Relaxed structures: C2/m Nb6C5(110) on Fm-3m SrF2(111)

2 cells of Nb6C5(110) on 4 of SrF2(111), with [1-12] along [1-21]; the film is strained by +0.2% and −2.4% in the plane and +0.9% along its normal. The learned potential PET-MAD placed the film on the substrate, for up to three pairs of terminations. DFT then relaxed up to 6 Å on each side of the interface, with the rest of the substrate held and the rest of the film rigid, and the same atoms of each slab alone.

The interface (30 C, 48 F, 36 Nb and 24 Sr atoms), relaxed in r2SCAN+rVV10:
138
Lattice="0 7.0715 0 -8.1655 0 0 0 0 46.08" pbc="T T F"
F -8.161 0.002 6.617
F -4.078 0.002 6.617
F -6.12 3.538 6.617
F -2.037 3.538 6.617
Sr -6.122 1.178 7.432
Sr -2.039 1.178 7.432
Sr -8.164 4.714 7.432
Sr -4.081 4.714 7.432
F -8.162 2.357 8.271
F -4.079 2.357 8.271
F -6.12 5.893 8.271
F -2.038 5.893 8.271
F -6.123 1.18 9.909
F -2.04 1.18 9.909
F -8.164 4.716 9.909
F -4.081 4.716 9.909
Sr -4.085 2.357 10.748
Sr -0.002 2.357 10.748
Sr -6.126 5.893 10.748
Sr -2.043 5.893 10.748
F -4.083 0 11.585
F 0 0 11.585
F -6.124 3.536 11.585
F -2.041 3.536 11.585
F -4.083 2.357 13.252
F 0 2.357 13.252
F -6.124 5.893 13.252
F -2.041 5.893 13.252
Sr -4.083 0 14.085
Sr 0 0 14.085
Sr -6.124 3.536 14.085
Sr -2.041 3.536 14.085
F -6.124 1.179 14.918
F -2.041 1.179 14.918
F -4.083 4.714 14.918
F 0 4.714 14.918
F -4.083 0 16.585
F 0 0 16.585
F -6.124 3.536 16.585
F -2.041 3.536 16.585
Sr -6.124 1.179 17.419
Sr -2.041 1.179 17.419
Sr -4.083 4.714 17.419
Sr 0 4.714 17.419
F -4.083 2.357 18.252
F 0 2.357 18.252
F -6.124 5.893 18.252
F -2.041 5.893 18.252
F -6.124 1.179 19.919
F -2.041 1.179 19.919
F -4.083 4.714 19.919
F 0 4.714 19.919
Sr -8.144 2.365 20.706
Sr -2.085 5.915 20.748
Sr -4.089 2.339 20.769
Sr -6.095 5.88 20.76
F -8.163 7.015 21.497
F -4.111 0.03 21.594
F -6.085 3.529 21.648
F -2.055 3.563 21.572
F -0.015 2.228 23.096
F -6.009 5.934 23.282
F -2.182 6.088 23.288
F -3.991 2.268 23.357
Sr -0.025 6.962 23.902
Sr -1.912 3.473 23.981
Sr -6.117 3.548 24.178
Sr -4.187 0.059 24.334
F -8.163 4.68 24.332
F -3.911 4.67 24.796
F -6.37 1.202 24.862
F -1.069 1.642 25.478
Nb -7.41 1.391 26.828
Nb -3.401 4.845 26.846
C -6.845 3.35 27.032
C -2.855 6.821 27.031
Nb -2.232 1.867 27.577
Nb -6.346 5.443 27.637
C -1.73 4.064 27.73
C -5.784 0.548 27.77
Nb -5.212 2.599 28.303
Nb -1.144 6.11 28.282
C -0.527 1.213 28.56
C -4.602 4.772 28.589
Nb -8.119 3.38 28.843
Nb -4.04 6.922 28.854
C -3.404 1.923 29.335
C -7.487 5.469 29.335
Nb -7.037 0.574 29.703
Nb -2.921 4.07 29.708
C -6.336 2.643 30.104
C -2.253 6.169 30.105
Nb -1.722 1.126 30.475
Nb -5.787 4.664 30.492
Nb -4.507 1.975 31.246
Nb -0.431 5.501 31.24
C -8.07 0.474 31.641
C -3.987 4.011 31.643
Nb -7.396 2.564 32.069
Nb -3.313 6.099 32.069
C -2.82 1.175 32.395
C -6.903 4.71 32.395
Nb -2.251 3.272 32.858
Nb -6.333 6.808 32.858
C -5.72 1.895 33.155
C -1.637 5.43 33.155
Nb -1.031 0.519 33.452
Nb -5.114 4.055 33.452
C -0.46 2.614 33.913
C -4.543 6.15 33.913
Nb -4.045 1.226 34.244
Nb -8.128 4.761 34.244
C -3.374 3.315 34.669
C -7.457 6.85 34.669
Nb -6.94 1.83 35.059
Nb -2.857 5.366 35.059
Nb -1.571 2.67 35.81
Nb -5.653 6.205 35.81
C -5.093 1.162 36.212
C -1.01 4.698 36.212
Nb -4.425 3.24 36.591
Nb -0.342 6.776 36.591
C -8.051 1.883 36.981
C -3.968 5.419 36.981
Nb -3.302 0.416 37.447
Nb -7.385 3.951 37.447
C -2.76 2.557 37.766
C -6.843 6.093 37.766
Nb -6.207 1.196 37.981
Nb -2.125 4.732 37.981
C -5.631 3.26 38.586
C -1.549 6.796 38.586
Nb -1.001 1.929 38.704
Nb -5.084 5.464 38.704
C -4.555 0.501 39.208
C -0.472 4.037 39.208
Nb -4.024 2.451 39.484
Nb -8.107 5.987 39.484

The strained slab of C2/m Nb6C5(110) alone (30 C and 36 Nb atoms), relaxed in r2SCAN+rVV10:
66
Lattice="0 7.0715 0 -8.1655 0 0 0 0 25.92" pbc="T T F"
Nb -7.428 1.315 6.637
Nb -3.345 4.85 6.637
C -6.904 3.252 6.908
C -2.821 6.788 6.908
Nb -2.268 1.854 7.422
Nb -6.351 5.39 7.422
C -5.821 0.509 7.55
C -1.739 4.045 7.55
Nb -5.227 2.567 8.111
Nb -1.144 6.102 8.111
C -0.528 1.202 8.356
C -4.61 4.737 8.355
Nb -8.137 3.345 8.662
Nb -4.055 6.88 8.662
C -3.401 1.892 9.132
C -7.484 5.428 9.132
Nb -7.026 0.536 9.52
Nb -2.944 4.072 9.52
C -6.351 2.609 9.913
C -2.269 6.145 9.913
Nb -1.718 1.099 10.29
Nb -5.801 4.635 10.29
Nb -4.515 1.944 11.051
Nb -0.432 5.48 11.051
C -8.075 0.445 11.449
C -3.992 3.981 11.449
Nb -7.399 2.537 11.875
Nb -3.316 6.073 11.875
C -2.822 1.148 12.201
C -6.905 4.684 12.201
Nb -2.253 3.245 12.664
Nb -6.336 6.781 12.664
C -5.722 1.868 12.96
C -1.639 5.403 12.96
Nb -1.033 0.492 13.257
Nb -5.116 4.028 13.257
C -0.462 2.587 13.719
C -4.545 6.123 13.719
Nb -4.048 1.199 14.049
Nb -8.13 4.734 14.049
C -3.376 3.288 14.474
C -7.459 6.823 14.474
Nb -6.942 1.804 14.865
Nb -2.859 5.339 14.865
Nb -1.573 2.643 15.616
Nb -5.655 6.178 15.616
C -5.095 1.135 16.017
C -1.012 4.671 16.017
Nb -4.427 3.213 16.397
Nb -0.345 6.749 16.397
C -8.053 1.856 16.787
C -3.97 5.392 16.787
Nb -3.304 0.389 17.252
Nb -7.387 3.925 17.252
C -2.762 2.53 17.571
C -6.845 6.066 17.571
Nb -6.21 1.17 17.787
Nb -2.127 4.705 17.787
C -5.634 3.233 18.391
C -1.551 6.769 18.391
Nb -1.003 1.902 18.509
Nb -5.086 5.437 18.509
C -4.557 0.474 19.014
C -0.474 4.01 19.014
Nb -4.027 2.425 19.29
Nb -8.109 5.96 19.29

The interface (30 C, 48 F, 36 Nb and 24 Sr atoms), relaxed in r2SCAN+rVV10:
138
Lattice="0 7.0715 0 -8.1655 0 0 0 0 48" pbc="T T F"
F -8.161 0.002 7.406
F -4.078 0.002 7.406
F -6.12 3.538 7.406
F -2.037 3.538 7.406
Sr -6.122 1.178 8.222
Sr -2.039 1.178 8.222
Sr -8.164 4.714 8.222
Sr -4.081 4.714 8.222
F -8.162 2.357 9.06
F -4.079 2.357 9.06
F -6.12 5.893 9.06
F -2.038 5.893 9.06
F -6.123 1.18 10.698
F -2.04 1.18 10.698
F -8.164 4.716 10.698
F -4.081 4.716 10.698
Sr -4.085 2.357 11.538
Sr -0.002 2.357 11.538
Sr -6.126 5.893 11.538
Sr -2.043 5.893 11.538
F -4.083 0 12.375
F 0 0 12.375
F -6.124 3.536 12.375
F -2.041 3.536 12.375
F -4.083 2.357 14.041
F 0 2.357 14.041
F -6.124 5.893 14.041
F -2.041 5.893 14.041
Sr -4.083 0 14.875
Sr 0 0 14.875
Sr -6.124 3.536 14.875
Sr -2.041 3.536 14.875
F -6.124 1.179 15.708
F -2.041 1.179 15.708
F -4.083 4.714 15.708
F 0 4.714 15.708
F -4.083 0 17.375
F 0 0 17.375
F -6.124 3.536 17.375
F -2.041 3.536 17.375
Sr -6.124 1.179 18.208
Sr -2.041 1.179 18.208
Sr -4.083 4.714 18.208
Sr 0 4.714 18.208
F -4.083 2.357 19.042
F 0 2.357 19.042
F -6.124 5.893 19.042
F -2.041 5.893 19.042
F -6.124 1.179 20.708
F -2.041 1.179 20.708
F -4.083 4.714 20.708
F 0 4.714 20.708
Sr -4.061 2.363 21.492
Sr -6.169 5.918 21.536
Sr -0.001 2.337 21.555
Sr -2.011 5.887 21.553
F -4.083 7.015 22.306
F -0.026 0.03 22.373
F -1.996 3.534 22.432
F -6.135 3.565 22.356
F -4.094 2.243 23.883
F -8.058 2.269 24.148
F -1.924 5.947 24.093
F -6.266 6.084 24.077
Sr -4.129 6.976 24.718
Sr -5.987 3.503 24.762
Sr -2.013 3.556 24.933
Sr -0.098 0.069 25.172
F -4.056 4.691 25.152
F -2.291 1.206 25.642
F -7.979 4.69 25.617
F -5.062 1.735 26.306
Nb -3.183 1.395 27.643
Nb -7.367 4.875 27.659
C -6.816 6.855 27.745
C -2.671 3.373 27.825
Nb -6.259 1.822 28.292
Nb -2.204 5.382 28.383
C -1.571 0.555 28.527
C -5.701 4.085 28.504
Nb -5.082 6.184 28.937
Nb -0.974 2.644 28.981
C -4.516 1.241 29.327
C -0.43 4.787 29.365
Nb -4.048 3.428 29.655
Nb -8.098 6.964 29.661
C -7.415 1.943 30.12
C -3.341 5.486 30.11
Nb -2.833 0.467 30.497
Nb -6.907 3.967 30.502
Nb -5.598 1.296 31.232
Nb -1.515 4.837 31.258
C -5.071 3.327 31.635
C -0.99 6.867 31.637
Nb -0.322 1.88 32.079
Nb -4.404 5.432 32.081
C -3.915 0.51 32.406
C -7.996 4.045 32.398
Nb -3.354 2.596 32.87
Nb -7.433 6.131 32.875
C -6.816 1.223 33.157
C -2.733 4.759 33.157
Nb -6.209 3.383 33.454
Nb -2.127 6.919 33.454
C -1.556 1.942 33.916
C -5.638 5.478 33.916
Nb -5.141 0.554 34.246
Nb -1.058 4.09 34.246
C -4.482 2.635 34.682
C -0.4 6.171 34.682
Nb -8.04 1.137 35.062
Nb -3.958 4.673 35.062
Nb -2.67 1.991 35.821
Nb -6.753 5.527 35.821
C -6.213 0.502 36.207
C -2.13 4.037 36.207
Nb -5.571 2.608 36.642
Nb -1.488 6.143 36.642
C -0.965 1.201 36.965
C -5.047 4.737 36.965
Nb -0.368 3.285 37.351
Nb -4.451 6.821 37.351
C -3.861 1.908 37.754
C -7.944 5.444 37.754
Nb -7.309 0.521 38.025
Nb -3.226 4.057 38.025
C -6.78 2.62 38.539
C -2.698 6.156 38.539
Nb -2.157 1.248 38.824
Nb -6.24 4.784 38.824
C -1.503 3.338 39.28
C -5.586 6.874 39.28
Nb -4.987 1.803 39.53
Nb -0.904 5.339 39.53
Nb -7.959 2.733 40.247
Nb -3.876 6.269 40.247
C -3.405 1.036 40.633
C -7.488 4.572 40.633

The strained slab of C2/m Nb6C5(110) alone (30 C and 36 Nb atoms), relaxed in r2SCAN+rVV10:
66
Lattice="0 7.0715 0 -8.1655 0 0 0 0 26.88" pbc="T T F"
Nb -3.199 1.363 6.964
Nb -7.282 4.899 6.964
C -2.687 3.329 7.145
C -6.77 6.864 7.145
Nb -6.278 1.83 7.651
Nb -2.196 5.366 7.651
C -1.587 0.557 7.809
C -5.67 4.093 7.809
Nb -0.971 2.668 8.262
Nb -5.054 6.204 8.262
C -4.492 1.257 8.626
C -0.41 4.793 8.626
Nb -4.022 3.428 8.953
Nb -8.104 6.964 8.953
C -7.4 1.945 9.406
C -3.317 5.481 9.406
Nb -2.812 0.455 9.807
Nb -6.895 3.99 9.807
Nb -5.577 1.308 10.539
Nb -1.494 4.843 10.539
C -5.057 3.335 10.938
C -0.974 6.871 10.938
Nb -0.307 1.891 11.38
Nb -4.39 5.426 11.38
C -3.899 0.512 11.698
C -7.982 4.048 11.698
Nb -3.334 2.602 12.169
Nb -7.417 6.137 12.169
C -6.797 1.225 12.455
C -2.714 4.761 12.455
Nb -6.191 3.385 12.752
Nb -2.108 6.921 12.752
C -1.537 1.945 13.214
C -5.62 5.481 13.214
Nb -5.122 0.556 13.544
Nb -1.04 4.092 13.544
C -4.463 2.638 13.98
C -0.381 6.174 13.98
Nb -8.022 1.139 14.36
Nb -3.939 4.675 14.36
Nb -2.651 1.994 15.119
Nb -6.734 5.529 15.119
C -6.194 0.504 15.505
C -2.111 4.04 15.505
Nb -5.552 2.61 15.94
Nb -1.469 6.146 15.94
C -0.946 1.204 16.263
C -5.028 4.739 16.263
Nb -0.349 3.287 16.649
Nb -4.432 6.823 16.649
C -3.842 1.911 17.052
C -7.925 5.447 17.052
Nb -7.29 0.524 17.323
Nb -3.207 4.059 17.323
C -6.761 2.623 17.837
C -2.679 6.158 17.837
Nb -2.138 1.251 18.122
Nb -6.221 4.787 18.122
C -1.484 3.341 18.578
C -5.567 6.877 18.578
Nb -4.968 1.805 18.828
Nb -0.885 5.341 18.828
Nb -7.94 2.735 19.545
Nb -3.858 6.271 19.545
C -3.387 1.039 19.931
C -7.469 4.574 19.931

The interface (30 C, 48 F, 36 Nb and 24 Sr atoms), relaxed in r2SCAN+rVV10:
138
Lattice="0 7.0715 0 -8.1655 0 0 0 0 46.08" pbc="T T F"
F -8.161 0.002 6.615
F -4.078 0.002 6.615
F -6.12 3.538 6.615
F -2.037 3.538 6.615
Sr -6.122 1.178 7.431
Sr -2.039 1.178 7.431
Sr -8.164 4.714 7.431
Sr -4.081 4.714 7.431
F -8.162 2.357 8.27
F -4.079 2.357 8.27
F -6.12 5.893 8.27
F -2.038 5.893 8.27
F -6.123 1.18 9.908
F -2.04 1.18 9.908
F -8.164 4.716 9.908
F -4.081 4.716 9.908
Sr -4.085 2.357 10.747
Sr -0.002 2.357 10.747
Sr -6.126 5.893 10.747
Sr -2.043 5.893 10.747
F -4.083 0 11.584
F 0 0 11.584
F -6.124 3.536 11.584
F -2.041 3.536 11.584
F -4.083 2.357 13.25
F 0 2.357 13.25
F -6.124 5.893 13.25
F -2.041 5.893 13.25
Sr -4.083 0 14.084
Sr 0 0 14.084
Sr -6.124 3.536 14.084
Sr -2.041 3.536 14.084
F -6.124 1.179 14.917
F -2.041 1.179 14.917
F -4.083 4.714 14.917
F 0 4.714 14.917
F -4.083 0 16.584
F 0 0 16.584
F -6.124 3.536 16.584
F -2.041 3.536 16.584
Sr -6.124 1.179 17.417
Sr -2.041 1.179 17.417
Sr -4.083 4.714 17.417
Sr 0 4.714 17.417
F -4.083 2.357 18.251
F 0 2.357 18.251
F -6.124 5.893 18.251
F -2.041 5.893 18.251
F -6.124 1.179 19.917
F -2.041 1.179 19.917
F -4.083 4.714 19.917
F 0 4.714 19.917
Sr -0.023 2.346 20.729
Sr -6.105 5.901 20.707
Sr -4.064 2.34 20.794
Sr -2.056 5.919 20.766
F -2.034 3.53 21.53
F -6.135 3.571 21.527
F -8.109 7.039 21.551
F -4.14 7.067 21.618
F -2.057 1.127 23.131
F -2.109 5.63 23.192
F -8.04 2.439 23.272
F -6.068 5.986 23.325
F -4.241 2.567 23.389
Sr -0.055 0.066 23.958
Sr -2.038 3.346 23.995
Sr -6.247 3.711 23.976
Sr -3.889 0.002 24.122
F -5.996 1.209 24.978
F -0.372 4.901 25.039
F -3.234 4.907 25.534
C -1.796 0.467 26.369
C -5.957 3.928 26.518
Nb -1.395 5.637 26.817
Nb -5.552 2.037 26.88
Nb -0.256 1.155 27.608
Nb -4.306 4.659 27.553
C -7.834 6.208 27.849
C -3.78 2.651 27.856
Nb -3.126 0.593 28.306
Nb -7.176 4.115 28.329
C -6.657 1.983 28.646
C -2.574 5.514 28.591
Nb -2.046 3.406 29.088
Nb -6.146 6.941 29.097
C -1.395 1.265 29.372
C -5.474 4.795 29.361
Nb -0.823 6.168 29.744
Nb -4.888 2.638 29.765
C -4.301 0.549 30.154
C -0.23 4.091 30.161
Nb -7.871 1.96 30.483
Nb -3.785 5.497 30.464
C -3.119 3.383 30.922
C -7.216 6.914 30.926
Nb -2.592 1.341 31.31
Nb -6.677 4.873 31.315
Nb -5.389 0.49 32.06
Nb -1.306 4.026 32.06
C -0.782 1.987 32.443
C -4.865 5.523 32.443
Nb -4.204 3.443 32.879
Nb -0.122 6.979 32.879
C -3.711 1.296 33.205
C -7.793 4.832 33.205
Nb -7.224 2.735 33.669
Nb -3.142 6.27 33.669
C -6.611 0.576 33.965
C -2.528 4.112 33.965
Nb -1.922 1.952 34.262
Nb -6.005 5.488 34.262
C -5.43 3.4 34.717
C -1.347 6.935 34.717
Nb -4.924 1.246 35.062
Nb -0.842 4.781 35.062
C -0.183 2.694 35.498
C -4.265 6.23 35.498
Nb -7.827 0.642 35.852
Nb -3.744 4.178 35.852
Nb -6.514 3.337 36.613
Nb -2.432 6.873 36.613
C -6.029 1.269 37.007
C -1.946 4.805 37.007
Nb -1.216 2.778 37.46
Nb -5.299 6.314 37.46
C -0.746 0.617 37.797
C -4.829 4.153 37.797
Nb -4.269 1.997 38.092
Nb -0.187 5.533 38.092
C -7.725 3.439 38.592
C -3.642 6.974 38.592
Nb -7.145 1.189 38.759
Nb -3.062 4.724 38.759
C -2.579 2.662 39.246
C -6.662 6.197 39.246
Nb -2.026 0.722 39.472
Nb -6.108 4.258 39.472

The strained slab of C2/m Nb6C5(110) alone (30 C and 36 Nb atoms), relaxed in r2SCAN+rVV10:
66
Lattice="0 7.0715 0 -8.1655 0 0 0 0 26.88" pbc="T T F"
C -1.863 0.421 6.955
C -5.946 3.957 6.955
Nb -5.492 2.092 7.33
Nb -1.409 5.627 7.33
Nb -0.259 1.161 8.035
Nb -4.342 4.697 8.035
C -3.783 2.676 8.324
C -7.866 6.212 8.324
Nb -3.107 0.599 8.757
Nb -7.19 4.134 8.757
C -6.66 1.989 9.062
C -2.577 5.524 9.062
Nb -2.05 3.419 9.551
Nb -6.133 6.955 9.551
C -1.385 1.278 9.819
C -5.468 4.813 9.819
Nb -4.894 2.647 10.226
Nb -0.811 6.183 10.226
C -4.308 0.563 10.614
C -0.225 4.099 10.614
Nb -7.861 1.976 10.932
Nb -3.778 5.512 10.932
C -3.129 3.393 11.384
C -7.212 6.929 11.384
Nb -2.595 1.352 11.773
Nb -6.678 4.888 11.773
Nb -5.392 0.504 12.519
Nb -1.309 4.04 12.519
C -0.785 2.001 12.901
C -4.868 5.537 12.901
Nb -4.207 3.456 13.338
Nb -0.124 6.992 13.338
C -3.714 1.31 13.664
C -7.796 4.845 13.664
Nb -7.227 2.748 14.127
Nb -3.144 6.284 14.127
C -6.614 0.59 14.423
C -2.531 4.126 14.423
Nb -1.925 1.966 14.72
Nb -6.008 5.501 14.72
C -5.433 3.413 15.175
C -1.35 6.949 15.175
Nb -4.927 1.259 15.52
Nb -0.845 4.795 15.52
C -0.185 2.708 15.957
C -4.268 6.244 15.957
Nb -7.83 0.656 16.31
Nb -3.747 4.192 16.31
Nb -6.517 3.351 17.072
Nb -2.435 6.886 17.072
C -6.032 1.283 17.466
C -1.949 4.818 17.466
Nb -1.219 2.792 17.918
Nb -5.302 6.328 17.918
C -0.749 0.631 18.256
C -4.832 4.166 18.256
Nb -4.272 2.011 18.551
Nb -0.19 5.546 18.551
C -7.728 3.452 19.051
C -3.645 6.988 19.051
Nb -7.148 1.202 19.217
Nb -3.065 4.738 19.217
C -2.582 2.675 19.704
C -6.665 6.211 19.704
Nb -2.029 0.736 19.931
Nb -6.111 4.272 19.931
